Relaxed structures: I41md NbP(001) on P3221 SiO2(01-11)

3 cells of NbP(001) on 1 of SiO2(01-11), with [1-10] along [2-1-10]; the film is strained by +3.4% and −3.3% in the plane and +0.2% along its normal. The learned potential PET-MAD placed the film on the substrate, for up to three pairs of terminations. DFT then relaxed up to 6 Å on each side of the interface, with the rest of the substrate held and the rest of the film rigid, and the same atoms of each slab alone.

The interface (15 Nb, 36 O, 15 P and 18 Si atoms), relaxed in r2SCAN+rVV10:
84
Lattice="4.874 0 0 2.437 6.8404 0 0 0 46.08" pbc="T T F"
O 3.545 5.478 6.738
O 1.808 3.472 7.537
Si 2.731 4.816 7.853
O 4.761 1.616 8.003
Si 1.31 2.265 8.423
O 2.303 0.99 8.551
O 6.52 5.864 8.642
Si 3.807 0.562 8.708
O 3.58 4.306 9.211
O 1.1 2.708 9.984
O 4.152 0.84 10.654
Si 3.594 4.703 10.742
O 4.586 5.973 11.025
Si 5.047 2.236 11.176
O 2.179 5.136 11.377
O 4.017 3.386 11.605
Si 6.034 6.329 11.596
O 1.107 1.922 12.431
O 5.981 6.646 13.172
Si 1.132 2.183 14.027
O 4.112 5.115 14.175
O 2.092 3.445 14.347
Si 5.047 6.402 14.462
O 4.529 2.519 14.577
O 1.675 0.849 14.749
Si 3.569 3.78 14.898
O 5.981 6.158 15.753
O 3.544 4.042 16.493
Si 6.006 6.419 17.348
O 1.675 2.51 17.497
O 4.529 0.84 17.669
Si 2.61 3.797 17.784
O 4.529 6.755 17.899
O 6.549 5.085 18.071
Si 1.132 1.176 18.219
O 3.544 3.553 19.074
O 1.107 1.437 19.815
Si 3.545 3.825 20.665
O 6.506 6.765 20.659
O 4.493 5.1 20.949
Si 4.997 1.186 21.072
O 2.058 4.173 21.181
O 4.092 2.488 21.373
Si 5.982 5.455 21.438
O 0.93 0.848 22.432
O 5.982 5.841 23.007
O 4.194 4.169 23.917
Si 1.224 1.243 23.969
O 2.354 2.379 23.959
Si 5.128 5.428 24.303
O 4.782 1.738 24.805
O 4.206 6.744 24.765
Si 3.566 2.984 24.891
O 6.039 5.213 25.593
Nb 2.315 4.104 27.109
Nb 4.85 6.335 27.103
Nb 4.669 1.868 27.167
P 2.274 1.803 28.005
P 2.381 6.411 28.029
P 4.702 4.1 28.079
Nb 3.531 0.677 29.908
Nb 1.099 2.955 29.914
Nb 3.537 5.252 29.93
P 1.101 0.688 30.899
P 3.531 2.958 30.889
P 5.975 5.241 30.893
Nb 2.316 1.823 32.784
Nb 4.753 4.103 32.784
Nb 2.316 6.383 32.784
P 4.755 1.824 33.737
P 2.318 4.104 33.737
P 4.755 6.384 33.737
Nb 1.104 0.686 35.621
Nb 3.541 2.966 35.621
Nb 5.978 5.246 35.621
P 3.543 0.686 36.596
P 1.106 2.966 36.596
P 3.543 5.246 36.596
Nb 4.763 1.826 38.525
Nb 2.326 4.106 38.525
Nb 4.763 6.386 38.525
P 2.325 1.826 39.435
P 4.762 4.106 39.435
P 2.325 6.386 39.435

The strained slab of I41md NbP(001) alone (15 Nb and 15 P atoms), relaxed in r2SCAN+rVV10:
30
Lattice="4.874 0 0 2.437 6.8404 0 0 0 25.6" pbc="T T F"
Nb 4.758 1.834 6.612
Nb 2.322 4.114 6.612
Nb 4.758 6.395 6.612
P 2.321 1.835 7.464
P 4.759 4.115 7.464
P 2.321 6.395 7.464
Nb 3.54 0.695 9.372
Nb 1.103 2.975 9.372
Nb 3.54 5.255 9.372
P 1.103 0.695 10.338
P 3.54 2.975 10.338
P 5.977 5.255 10.338
Nb 2.321 1.835 12.227
Nb 4.758 4.115 12.227
Nb 2.321 6.395 12.227
P 4.761 1.835 13.18
P 2.324 4.115 13.18
P 4.761 6.395 13.18
Nb 1.109 0.697 15.063
Nb 3.546 2.977 15.063
Nb 5.983 5.257 15.063
P 3.548 0.697 16.039
P 1.111 2.977 16.039
P 3.548 5.257 16.039
Nb 4.768 1.837 17.968
Nb 2.331 4.117 17.968
Nb 4.768 6.397 17.968
P 2.33 1.838 18.878
P 4.767 4.118 18.878
P 2.33 6.398 18.878
